Relaxed surfaces of SrPtO3 (Pbca)

Miller indices refer to the conventional cell with roughly a = 5.6 Å, b = 10.6 Å, c = 9.4 Å. A slab's termination, or an adsorbate's site, needn't be the most stable one. Unless it was free, the lattice is the bulk crystal's, which may come from another functional.

A (021) slab (72 O, 24 Pt and 24 Sr atoms), relaxed in r2SCAN:
120
Lattice="5.5792 0 0 0 21.6256 0 0 0 27.8382" pbc="T T F"
O 3.483 4.059 7.723
O 4.886 14.871 7.723
O 4.882 9.386 7.845
O 3.487 20.198 7.845
Sr 4.188 6.739 7.993
Sr 4.181 17.551 7.993
Sr 4.225 1.275 8.067
Sr 4.144 12.088 8.067
O 0.62 2.748 8.515
O 0.62 5.372 8.53
O 2.17 13.561 8.515
O 2.17 16.185 8.53
O 2.16 8.064 8.639
O 0.63 18.877 8.639
O 2.165 10.684 8.657
O 0.624 21.497 8.657
Pt 2.043 4.058 9.16
Pt 4.843 4.053 9.223
Pt 0.746 14.87 9.16
Pt 3.525 14.866 9.223
Pt 0.74 9.372 9.292
Pt 2.049 20.185 9.292
Pt 3.519 9.368 9.351
Pt 4.85 20.18 9.351
O 3.414 2.761 9.924
O 3.415 5.337 9.941
O 4.955 13.574 9.924
O 4.954 16.15 9.941
O 4.95 8.073 10.048
O 3.419 18.886 10.048
O 4.943 10.661 10.054
O 3.426 21.474 10.054
O 0.672 4.049 10.694
O 2.117 14.862 10.694
Sr 1.455 1.363 10.813
O 2.118 9.363 10.823
Sr 1.335 12.176 10.813
O 0.672 20.176 10.823
Sr 1.41 6.707 10.87
Sr 1.379 17.52 10.87
Sr 4.232 4.092 12.324
Sr 4.137 14.905 12.324
O 4.992 1.407 12.358
Sr 4.174 9.457 12.402
O 3.377 12.22 12.358
Sr 4.195 20.27 12.402
O 3.378 6.743 12.524
O 4.99 17.555 12.524
O 2.203 0.144 13.126
O 2.211 2.706 13.085
O 0.586 10.957 13.126
O 0.578 13.519 13.085
O 0.578 8.032 13.247
O 2.212 18.845 13.247
O 0.589 5.479 13.282
O 2.201 16.291 13.282
Pt 0.795 1.439 13.838
Pt 3.584 1.43 13.839
Pt 4.784 12.243 13.839
Pt 1.995 12.252 13.838
Pt 1.995 6.768 13.999
Pt 4.784 6.759 14
Pt 0.795 17.581 13.999
Pt 3.585 17.572 14
O 5.001 0.166 14.592
O 4.99 2.72 14.556
O 3.368 10.979 14.592
O 3.378 13.532 14.556
O 3.376 8.054 14.712
O 4.993 18.867 14.712
O 3.368 5.492 14.753
O 5.001 16.305 14.753
O 2.201 1.456 15.314
O 0.589 12.268 15.314
Sr 1.384 9.554 15.436
Sr 1.405 20.367 15.436
Sr 1.347 4.106 15.514
O 0.587 6.791 15.481
Sr 1.442 14.919 15.514
O 2.202 17.604 15.481
Sr 4.169 1.491 16.968
Sr 4.124 6.835 17.026
O 4.907 9.648 17.015
Sr 4.2 12.304 16.968
Sr 4.245 17.648 17.026
O 3.461 20.461 17.015
O 4.907 4.149 17.145
O 3.462 14.962 17.145
O 0.63 0.125 17.79
O 2.154 8.35 17.785
O 2.16 10.938 17.79
O 0.636 19.162 17.785
O 2.164 2.861 17.897
O 2.166 5.437 17.914
O 0.626 13.674 17.897
O 0.624 16.25 17.914
Pt 0.729 9.643 18.487
Pt 3.53 9.639 18.546
Pt 2.06 20.456 18.487
Pt 4.839 20.452 18.546
Pt 0.736 4.145 18.615
Pt 2.054 14.958 18.615
Pt 3.536 4.141 18.679
Pt 4.833 14.953 18.679
O 3.419 0.134 19.199
O 4.955 8.327 19.181
O 4.95 10.947 19.199
O 3.414 19.14 19.181
O 4.959 2.826 19.308
O 4.959 5.45 19.323
O 3.41 13.639 19.308
O 3.409 16.263 19.323
Sr 1.391 1.46 19.845
Sr 1.354 6.923 19.771
Sr 1.398 12.272 19.845
Sr 1.436 17.736 19.771
O 2.093 9.625 19.994
O 0.697 20.438 19.994
O 2.097 4.14 20.115
O 0.693 14.952 20.115

A (001) slab (48 O, 16 Pt and 16 Sr atoms), relaxed in r2SCAN:
80
Lattice="5.5792 0 0 0 10.6342 0 0 0 32.6691" pbc="T T F"
O 0.703 1.23 7.774
O 2.087 6.547 7.774
Sr 1.402 3.897 7.988
Sr 1.388 9.214 7.988
O 3.414 2.547 8.569
O 4.953 5.242 8.575
O 4.955 7.864 8.569
O 3.416 10.559 8.575
Pt 4.839 1.239 9.212
Pt 3.529 6.556 9.212
Pt 2.06 1.235 9.282
Pt 0.73 6.552 9.282
O 0.63 2.527 9.983
O 2.163 5.263 9.991
O 2.16 7.844 9.983
O 0.626 10.581 9.991
O 3.471 1.249 10.744
O 4.898 6.566 10.744
Sr 4.204 3.943 10.858
Sr 4.165 9.26 10.858
Sr 1.446 1.382 12.394
Sr 1.344 6.699 12.394
O 0.612 4.083 12.505
O 2.178 9.4 12.505
O 4.981 0.055 13.234
O 3.387 5.372 13.234
O 3.39 2.814 13.25
O 4.978 8.131 13.25
Pt 2.014 4.096 13.987
Pt 4.804 4.097 13.975
Pt 0.776 9.414 13.987
Pt 3.565 9.414 13.975
O 2.189 0.064 14.711
O 0.602 2.824 14.729
O 0.6 5.381 14.711
O 2.188 8.141 14.729
O 3.401 4.098 15.454
O 4.967 9.415 15.454
Sr 4.222 1.388 15.551
Sr 4.147 6.705 15.551
Sr 1.432 3.929 17.118
Sr 1.357 9.246 17.118
O 0.612 1.219 17.215
O 2.178 6.536 17.215
O 3.391 2.493 17.94
O 4.978 7.81 17.94
O 4.979 5.253 17.958
O 3.39 10.57 17.958
Pt 2.014 1.22 18.694
Pt 4.804 1.221 18.682
Pt 0.775 6.537 18.694
Pt 3.565 6.538 18.682
O 0.601 2.503 19.419
O 2.192 5.262 19.435
O 2.189 7.82 19.419
O 0.598 10.579 19.435
O 3.402 1.234 20.164
O 4.967 6.551 20.164
Sr 4.235 3.935 20.275
Sr 4.133 9.252 20.275
Sr 1.414 1.375 21.811
Sr 1.375 6.692 21.811
O 0.681 4.069 21.926
O 2.109 9.386 21.926
O 4.953 0.054 22.678
O 3.42 2.79 22.686
O 3.416 5.371 22.678
O 4.949 8.107 22.686
Pt 4.85 4.082 23.387
Pt 3.519 9.4 23.387
Pt 2.05 4.078 23.457
Pt 0.74 9.395 23.457
O 2.163 0.075 24.094
O 0.624 2.771 24.1
O 0.626 5.392 24.094
O 2.166 8.088 24.1
Sr 4.191 1.42 24.682
Sr 4.177 6.737 24.682
O 3.492 4.087 24.896
O 4.877 9.404 24.896

A (121) slab (72 O, 24 Pt and 24 Sr atoms), relaxed in r2SCAN with the first 46 atoms held:
120
Lattice="10.9441 0 0 -5.2556 14.3261 0 0 0 26.1074" pbc="T T F"
O -2.904 8.931 11.119
O 6.132 10.636 11.149
O 7.337 0.039 11.282
O 3.99 12.67 11.263
O 6.451 3.177 11.477
O 4.542 4.873 11.496
O 2.401 6.906 11.61
O 0.492 8.611 11.64
Pt 4.481 2.876 11.802
Pt 0.431 6.614 11.943
O 4.393 0.86 12.125
O 2.493 2.575 12.143
O 0.344 4.6 12.267
O -1.556 6.304 12.276
O 5.345 7.828 12.34
O 1.294 11.568 12.484
Pt 6.687 9.317 12.601
Pt 2.638 13.055 12.742
Sr 6.952 5.619 12.805
O -2.904 10.828 12.833
Sr 0.058 2.119 12.879
Sr 2.865 9.241 12.925
Sr -1.185 12.74 12.851
O 9.246 0.243 12.975
O -3.558 14.083 13.346
Sr 2.823 5.085 13.396
Sr 5.631 12.207 13.442
Sr 6.873 1.586 13.47
O 8.592 3.498 13.488
Sr -1.264 8.707 13.516
Pt 3.051 1.271 13.579
Pt -0.999 5.009 13.721
O 4.394 2.759 13.838
O 0.343 6.498 13.981
O 7.245 8.022 14.045
O 5.344 9.726 14.054
O 3.195 11.751 14.178
O 1.295 13.466 14.197
Pt 5.257 7.712 14.379
Pt 1.207 11.45 14.52
O 5.196 5.715 14.681
O 3.287 7.42 14.711
O 1.146 9.454 14.826
O -0.762 11.149 14.845
O -1.649 14.287 15.04
O 1.698 1.656 15.059
O -0.03 1.964 7.202
O -1.596 6.242 8.122
O 7.423 8.027 8.091
O 5.151 10.011 8.097
O 3.186 11.775 8.232
Pt 7.478 6.167 8.367
Pt 3.306 9.875 8.43
O -0.144 14.026 8.574
O 7.365 4.075 8.693
O 5.406 5.834 8.652
O 3.199 7.807 8.778
O 1.236 9.564 8.778
O -2.647 11.232 8.808
O 9.305 0.346 8.919
Pt -0.222 1.861 8.947
Sr -1.277 8.621 8.987
Sr 5.425 12.232 9.101
Pt -1.312 12.77 9.137
Sr 7.025 1.678 9.297
O 1.121 3.278 9.376
Sr 2.881 5.311 9.395
Sr 5.635 8.255 9.75
O 4.555 2.972 9.764
Sr -1.079 4.7 9.937
O 0.531 6.695 9.92
Sr 2.623 1.279 10.025
Pt 5.923 4.491 10.015
Sr 1.592 11.851 10.011
Pt 1.821 8.234 10.15
O 7.237 5.935 10.314
O 3.111 9.733 10.404
O 9.45 2.309 10.549
O -0.898 11.354 10.488
O -2.763 12.962 10.503
O 0.313 0.689 10.568
Pt -2.847 10.95 10.796
Pt 9.316 0.328 10.92
O -0.471 3.658 15.163
O 8.585 5.361 15.247
Pt -3.62 13.937 15.381
Pt 8.511 3.362 15.515
O -3.45 11.969 15.464
O 8.368 1.365 15.825
O 6.532 3.053 15.827
O -1.546 8.455 15.825
O 5.381 13.638 15.754
O 2.531 4.668 15.875
Sr 7.141 9.684 16.079
Pt 3.839 6.131 16.171
Sr 3.945 2.478 16.329
Pt -0.259 9.831 16.32
Sr 2.93 13.18 16.271
O 5.203 7.655 16.423
Sr -0.054 6.304 16.495
O 1.147 11.377 16.557
Sr 2.861 9.084 16.903
Sr -1.362 12.669 16.938
Sr 6.728 5.434 17.127
Pt 6.905 1.623 17.202
Sr 0.151 2.16 17.155
Pt 5.622 12.478 17.332
O 2.39 6.629 17.45
O 4.383 11.069 17.417
O -3.749 13.792 17.384
O 8.279 3.139 17.509
O 4.344 4.771 17.565
O 5.739 0.335 17.71
O -1.613 10.254 17.731
Pt 2.229 4.541 17.822
O 0.146 8.61 17.837
O 2.304 2.628 18.071
O 0.348 4.469 18.092
Pt -1.748 8.373 18.422
O 8.04 7.044 18.7

A (121) slab (72 O, 24 Pt and 24 Sr atoms), relaxed in r2SCAN with the first 46 atoms held:
120
Lattice="10.9441 0 0 -5.2556 14.3261 0 0 0 26.1074" pbc="T T F"
O -2.904 8.931 11.119
O 6.132 10.636 11.149
O 7.337 0.039 11.282
O 3.99 12.67 11.263
O 6.451 3.177 11.477
O 4.542 4.873 11.496
O 2.401 6.906 11.61
O 0.492 8.611 11.64
Pt 4.481 2.876 11.802
Pt 0.431 6.614 11.943
O 4.393 0.86 12.125
O 2.493 2.575 12.143
O 0.344 4.6 12.267
O -1.556 6.304 12.276
O 5.345 7.828 12.34
O 1.294 11.568 12.484
Pt 6.687 9.317 12.601
Pt 2.638 13.055 12.742
Sr 6.952 5.619 12.805
O -2.904 10.828 12.833
Sr 0.058 2.119 12.879
Sr 2.865 9.241 12.925
Sr -1.185 12.74 12.851
O 9.246 0.243 12.975
O -3.558 14.083 13.346
Sr 2.823 5.085 13.396
Sr 5.631 12.207 13.442
Sr 6.873 1.586 13.47
O 8.592 3.498 13.488
Sr -1.264 8.707 13.516
Pt 3.051 1.271 13.579
Pt -0.999 5.009 13.721
O 4.394 2.759 13.838
O 0.343 6.498 13.981
O 7.245 8.022 14.045
O 5.344 9.726 14.054
O 3.195 11.751 14.178
O 1.295 13.466 14.197
Pt 5.257 7.712 14.379
Pt 1.207 11.45 14.52
O 5.196 5.715 14.681
O 3.287 7.42 14.711
O 1.146 9.454 14.826
O -0.762 11.149 14.845
O -1.649 14.287 15.04
O 1.698 1.656 15.059
O -0.048 1.957 7.198
O -1.591 6.232 8.124
O 7.429 8.019 8.094
O 5.145 10.013 8.1
O 3.18 11.777 8.232
Pt 7.484 6.158 8.368
Pt 3.3 9.88 8.432
O -0.143 14.024 8.574
O 7.363 4.07 8.692
O 5.41 5.835 8.654
O 3.2 7.811 8.78
O 1.235 9.563 8.778
O -2.651 11.23 8.807
O 9.303 0.346 8.914
Pt -0.224 1.858 8.943
Sr -1.277 8.623 8.999
Sr 5.425 12.235 9.108
Pt -1.313 12.767 9.134
Sr 7.022 1.669 9.301
O 1.116 3.269 9.376
Sr 2.887 5.317 9.402
Sr 5.639 8.257 9.749
O 4.555 2.972 9.763
O 0.532 6.695 9.92
Sr 2.627 1.271 10.031
Pt 5.924 4.489 10.015
Sr -1.082 4.699 9.954
Sr 1.589 11.858 10.02
Pt 1.82 8.235 10.151
O 7.242 5.929 10.313
O 3.107 9.736 10.404
O 9.454 2.305 10.544
O -0.898 11.351 10.485
O -2.763 12.961 10.502
O 0.313 0.684 10.559
Pt -2.847 10.95 10.796
Pt 9.316 0.324 10.921
O -0.458 3.684 15.159
O 8.573 5.393 15.238
O -3.453 11.969 15.439
Pt -3.626 13.922 15.38
Pt 8.53 3.335 15.504
O 8.679 1.394 15.552
O 5.38 13.599 15.73
O 6.561 3.044 15.828
O -1.543 8.468 15.833
O 2.528 4.651 15.858
Sr 7.12 9.668 16.118
Pt 3.831 6.116 16.163
Sr 2.843 13.5 16.208
Sr 3.961 2.462 16.329
Pt -0.246 9.837 16.323
O 5.194 7.633 16.421
Sr -0.114 6.305 16.473
O 1.177 11.372 16.551
Sr 2.888 9.048 16.892
Sr -1.21 12.725 16.93
Sr 0.083 2.138 17.078
Sr 6.741 5.4 17.101
Pt 5.611 12.365 17.248
Pt 6.79 1.811 17.355
O 2.375 6.605 17.437
O -3.822 13.737 17.37
O 5.859 0.222 17.548
O 8.276 3.195 17.497
O 4.764 10.759 17.499
O 4.31 4.762 17.56
O -1.582 10.27 17.744
Pt 2.199 4.523 17.8
O 0.169 8.619 17.839
O 2.267 2.622 18.038
O 0.337 4.48 18.084
Pt -1.716 8.397 18.436
O 8.067 7.069 18.676

A (102) slab (72 O, 24 Pt and 24 Sr atoms), relaxed in r2SCAN:
120
Lattice="10.6342 0 0 0 14.5998 0 0 0 25.8468" pbc="T T F"
O 10.612 1.462 7.899
O 2.61 1.552 7.916
O 5.339 8.761 7.899
O 2.707 8.852 7.916
Pt 1.252 2.869 8.142
Pt 4.065 10.169 8.142
O 6.869 2.02 8.416
O 9.083 9.32 8.416
O 2.545 4.519 8.472
O 10.517 4.465 8.474
O 2.772 11.819 8.472
O 5.435 11.765 8.474
O 6.561 5.824 8.626
O 9.39 13.124 8.626
Sr 3.926 6.825 8.685
Sr 1.391 14.125 8.685
Pt 6.605 3.76 8.874
Pt 9.346 11.06 8.874
Sr 9.211 6.575 9.064
Sr 6.74 13.874 9.064
O 1.138 7.157 9.583
O 4.179 14.456 9.583
Sr 9.329 2.446 9.705
Sr 6.622 9.746 9.705
Sr 3.84 2.524 9.758
Pt 1.209 5.134 9.827
Sr 1.477 9.824 9.758
Pt 4.108 12.434 9.827
O 1.266 3.163 10.105
O 4.052 10.463 10.105
O 5.328 4.511 10.27
O 7.833 4.569 10.334
O 10.623 11.811 10.27
O 8.118 11.869 10.334
Pt 6.53 6.066 10.621
Pt 9.422 13.366 10.621
O 0.084 0.29 10.937
O 8.153 0.333 10.935
O 5.233 7.59 10.937
O 7.799 7.633 10.935
O 2.458 5.773 11.311
O 10.513 5.767 11.283
O 2.859 13.073 11.311
O 5.438 13.067 11.283
Pt 1.167 7.289 11.601
Pt 4.15 14.589 11.601
O 2.845 1.53 11.974
O 5.413 1.563 11.959
O 2.472 8.83 11.974
O 10.539 8.863 11.959
O 9.462 2.938 12.211
O 6.489 10.238 12.211
Pt 9.444 0.926 12.417
Pt 6.507 8.226 12.417
Sr 1.429 3.614 12.66
Sr 6.725 3.635 12.734
O 6.538 6.213 12.667
Sr 3.888 10.914 12.66
Sr 9.226 10.935 12.734
O 9.413 13.513 12.667
Sr 3.909 6.701 13.112
Sr 1.408 14 13.112
O 4.096 4.123 13.179
Sr 9.205 6.722 13.186
O 1.221 11.423 13.179
Sr 6.746 14.022 13.186
Pt 4.127 2.11 13.429
Pt 1.19 9.41 13.429
O 4.145 0.098 13.636
O 1.172 7.398 13.636
O 0.096 1.472 13.888
O 8.162 1.506 13.872
O 5.222 8.772 13.888
O 7.789 8.806 13.872
Pt 9.467 3.047 14.245
Pt 6.484 10.347 14.245
O 8.176 4.563 14.536
O 7.775 11.863 14.536
O 0.121 4.569 14.564
O 5.196 11.869 14.564
O 2.836 2.703 14.912
O 5.401 2.746 14.909
O 2.481 10.003 14.912
O 10.55 10.046 14.909
Pt 4.105 4.27 15.226
Pt 1.212 11.569 15.226
O 2.801 5.766 15.513
O 2.516 13.066 15.513
O 5.306 5.824 15.576
O 0.011 13.124 15.576
O 9.369 7.172 15.742
O 6.583 14.472 15.742
Pt 9.425 5.201 16.02
Pt 6.526 12.501 16.02
Sr 9.157 0.512 16.089
Sr 4.012 0.59 16.142
Sr 6.794 7.812 16.089
Sr 1.305 7.89 16.142
O 9.496 3.179 16.264
O 6.455 10.479 16.264
Sr 1.423 3.761 16.783
Sr 3.894 11.061 16.783
Pt 4.029 6.576 16.973
Pt 1.288 13.876 16.973
Sr 6.708 3.511 17.162
O 4.073 4.511 17.22
Sr 9.243 10.811 17.162
O 1.244 11.811 17.22
O 1.551 1.015 17.431
O 8.089 5.817 17.375
O 0.117 5.871 17.372
O 3.766 8.315 17.431
O 7.862 13.117 17.375
O 5.2 13.17 17.372
Pt 6.569 0.167 17.705
Pt 9.382 7.467 17.705
O 7.927 1.484 17.931
O 5.295 1.574 17.948
O 8.025 8.784 17.931
O 0.022 8.874 17.948

A (121) slab (72 O, 24 Pt and 24 Sr atoms), relaxed in r2SCAN with the first 48 atoms held:
120
Lattice="10.9441 0 0 -5.2556 14.3261 0 0 0 25.8932" pbc="T T F"
O -0.059 12.147 10.904
O -1.968 13.853 10.934
O 1.146 1.56 11.049
O -0.762 3.256 11.068
O -1.649 6.393 11.263
O 7.387 8.089 11.282
O 5.245 10.122 11.396
O 3.336 11.828 11.426
Pt 7.326 6.092 11.587
Pt 3.276 9.83 11.729
O 7.237 4.076 11.911
O 5.338 5.792 11.929
O 3.189 7.816 12.053
O 1.288 9.521 12.062
O -2.754 11.044 12.126
O 9.394 0.458 12.27
Pt -1.412 12.533 12.387
Pt -0.207 1.945 12.528
Sr 6.915 1.63 12.637
Sr -1.148 8.835 12.591
O -0.06 14.044 12.619
Sr 2.902 5.335 12.665
Sr 5.71 12.457 12.711
O 1.146 3.459 12.761
O 4.542 2.973 13.132
Sr 2.786 1.097 13.228
Sr 5.667 8.302 13.182
Sr -1.227 4.802 13.256
O 0.492 6.714 13.274
Sr 1.581 11.924 13.302
Pt 5.895 4.487 13.365
Pt 1.845 8.225 13.506
O 7.239 5.975 13.623
O 3.187 9.714 13.767
O -0.855 11.238 13.831
O -2.756 12.942 13.84
O 0.351 0.641 13.964
O 9.395 2.357 13.983
Pt -2.843 10.928 14.164
Pt 9.307 0.341 14.306
O -2.904 8.931 14.467
O 6.132 10.636 14.497
O 7.337 0.039 14.63
O 3.99 12.67 14.612
O 6.451 3.177 14.826
O 4.542 4.873 14.845
O 2.401 6.906 14.959
O 0.492 8.611 14.989
O -0.651 11.231 7.865
O -2.944 13.265 7.897
O 0.356 0.707 8.033
O 1.262 9.419 7.969
Pt -0.615 9.377 8.161
Pt -4.789 13.129 8.232
O 7.987 2.838 8.32
O -2.695 9.063 8.446
O -0.738 7.295 8.471
O 5.468 0.067 8.591
O 6.06 11.057 8.566
O 4.09 12.795 8.568
O 1.396 3.717 8.727
O 4.021 6.576 8.67
Pt 2.944 5.066 8.815
Sr 1.592 11.809 8.805
Sr 2.594 1.153 8.94
Pt 6.81 1.596 8.891
Sr -0.967 4.943 9.144
Sr 5.773 8.599 9.127
Sr -2.444 11.5 9.529
O 7.392 6.183 9.555
O 3.384 9.91 9.704
Sr 9.705 0.762 9.813
Pt -2.181 7.703 9.801
Sr 1.659 7.841 9.821
Sr 5.624 4.328 9.873
Pt 4.669 11.458 9.938
O -0.85 9.13 10.104
O 5.951 12.964 10.2
O 7.21 0.208 10.279
O 5.35 1.831 10.261
O 3.168 3.869 10.375
O 1.093 5.555 10.628
Pt 0.003 14.152 10.582
Pt 1.22 3.594 10.729
Pt 4.468 2.838 15.164
O 4.595 0.877 15.265
Pt 0.43 6.607 15.311
O 2.521 2.563 15.518
O 0.338 4.602 15.632
O -1.522 6.224 15.614
O 5.426 7.795 15.694
O 1.283 11.628 15.789
Sr 0.064 2.104 16.02
Pt 6.708 9.301 15.955
Sr 6.927 5.67 16.08
Sr -1.226 12.918 16.072
Pt 2.614 13.056 16.092
O -2.951 10.849 16.189
O 9.24 0.249 16.339
Sr 2.877 9.259 16.364
Sr 6.656 1.49 16.749
Sr 5.604 12.159 16.766
Pt -1.122 4.837 17.002
Sr 3.094 5.28 16.953
Pt 2.744 1.366 17.078
Sr -1.159 8.949 17.088
O 4.293 2.716 17.166
O -3.588 14.183 17.223
O 0.22 6.365 17.302
O 7.287 7.964 17.325
O 5.317 9.702 17.327
O 3.128 11.695 17.447
O 1.171 13.464 17.422
O 8.646 3.594 17.573
Pt 5.222 7.63 17.661
Pt 1.048 11.382 17.732
O 5.333 5.726 17.86
O -0.829 11.34 17.924
O 3.377 7.493 17.996
O 1.084 9.528 18.028

A (120) slab (72 O, 24 Pt and 24 Sr atoms), relaxed in r2SCAN with the first 50 atoms held:
120
Lattice="9.4152 0 0 0 15.4141 0 0 0 27.941" pbc="T T F"
O 7.801 3.638 11.543
O 3.827 5.333 11.549
Pt 7.066 1.732 11.592
O 6.321 15.267 11.617
O 5.588 9.324 11.693
O 0.88 12.148 12.399
O 8.535 0.725 12.543
O 3.094 2.42 12.549
Pt 2.359 4.326 12.5
O 1.613 6.205 12.475
O 7.801 10.205 12.63
O 6.321 6.422 12.702
Pt 7.057 8.326 12.653
Sr 3.927 7.788 12.944
Sr 3.927 0.029 12.993
Sr 5.488 4.01 13.023
Sr 5.488 11.665 13.073
O 3.094 13.031 13.314
O 1.614 9.248 13.386
Pt 2.359 11.127 13.364
O 6.322 1.619 13.468
O 0.88 3.314 13.474
O 7.802 13.248 13.542
Pt 7.057 15.126 13.516
O 8.535 7.304 13.617
O 3.827 10.129 14.324
Pt 2.349 2.307 14.425
O 3.094 4.186 14.399
O 1.614 0.401 14.473
O 5.588 14.12 14.467
O 7.802 4.403 14.627
Pt 7.066 6.306 14.577
O 6.322 8.185 14.555
Sr 8.635 1.991 14.948
Sr 0.781 5.768 14.868
Sr 0.781 13.423 14.918
Sr 8.635 9.646 14.998
O 1.613 11.012 15.239
O 3.094 7.229 15.311
Pt 2.349 9.108 15.288
O 3.827 1.294 15.398
Pt 7.066 13.107 15.441
O 7.801 15.013 15.392
O 5.588 5.285 15.542
O 6.321 11.229 15.466
O 0.88 8.11 16.248
Pt 2.359 0.288 16.349
O 1.613 2.166 16.324
O 8.535 12.1 16.392
O 3.094 13.795 16.398
O 4 9.141 7.776
O 5.38 13.231 7.97
Pt 2.518 8.428 8.703
O 1.685 10.119 8.696
O 3.286 6.424 8.799
Sr 3.711 11.534 8.79
Pt 6.861 12.459 8.885
O 7.759 14.157 8.929
O 6.146 10.508 8.963
O 2.461 1.733 9.066
O 6.887 5.604 9.146
Sr 5.611 7.971 9.188
Sr 5.833 15.408 9.175
Sr 3.694 3.924 9.37
Pt 6.875 3.812 9.545
O 1.807 13.451 9.517
Pt 2.506 15.376 9.565
O 7.698 1.902 9.679
O 0.956 7.437 9.701
O 8.437 11.445 9.813
O 3.849 14.232 10.528
O 5.557 2.649 10.577
O 1.576 4.462 10.611
Pt 2.374 6.362 10.579
O 3.172 8.165 10.551
O 7.761 8.453 10.743
Pt 7.033 10.372 10.737
O 6.335 12.232 10.771
Sr 0.681 9.869 10.909
Sr 0.629 2.133 11.095
Sr 8.677 6.076 11.121
Sr 8.725 13.649 11.095
Pt 2.382 13.174 11.425
O 1.666 15.082 11.392
O 3.1 11.295 11.454
O 6.374 2.352 16.549
Pt 7.09 4.26 16.516
O 7.808 6.138 16.487
Sr 4.017 3.784 16.846
Sr 3.969 11.358 16.82
Sr 5.336 15.301 16.846
Sr 5.389 7.564 17.032
O 1.627 5.202 17.17
Pt 2.326 7.062 17.204
O 3.053 8.981 17.198
O 6.284 12.972 17.33
O 8.556 3.201 17.413
O 7.88 9.268 17.39
Pt 7.081 11.071 17.362
O 0.85 14.784 17.364
O 3.729 5.988 18.128
O 5.663 9.997 18.24
O 2.99 0.118 18.262
Pt 7.213 2.057 18.376
O 6.515 3.983 18.424
Pt 2.167 13.622 18.396
Sr 8.401 13.51 18.571
Sr 1.125 2.025 18.766
Sr 0.903 9.462 18.753
O 2.179 11.83 18.795
O 7.168 0.286 18.875
O 3.052 3.277 19.012
O 1.439 6.925 18.978
Pt 2.153 4.975 19.056
O 7.994 11.01 19.142
Sr 8.419 5.899 19.151
O 6.393 7.314 19.245
Pt 7.226 9.005 19.238
O 0.672 4.202 19.971
O 8.707 8.292 20.165
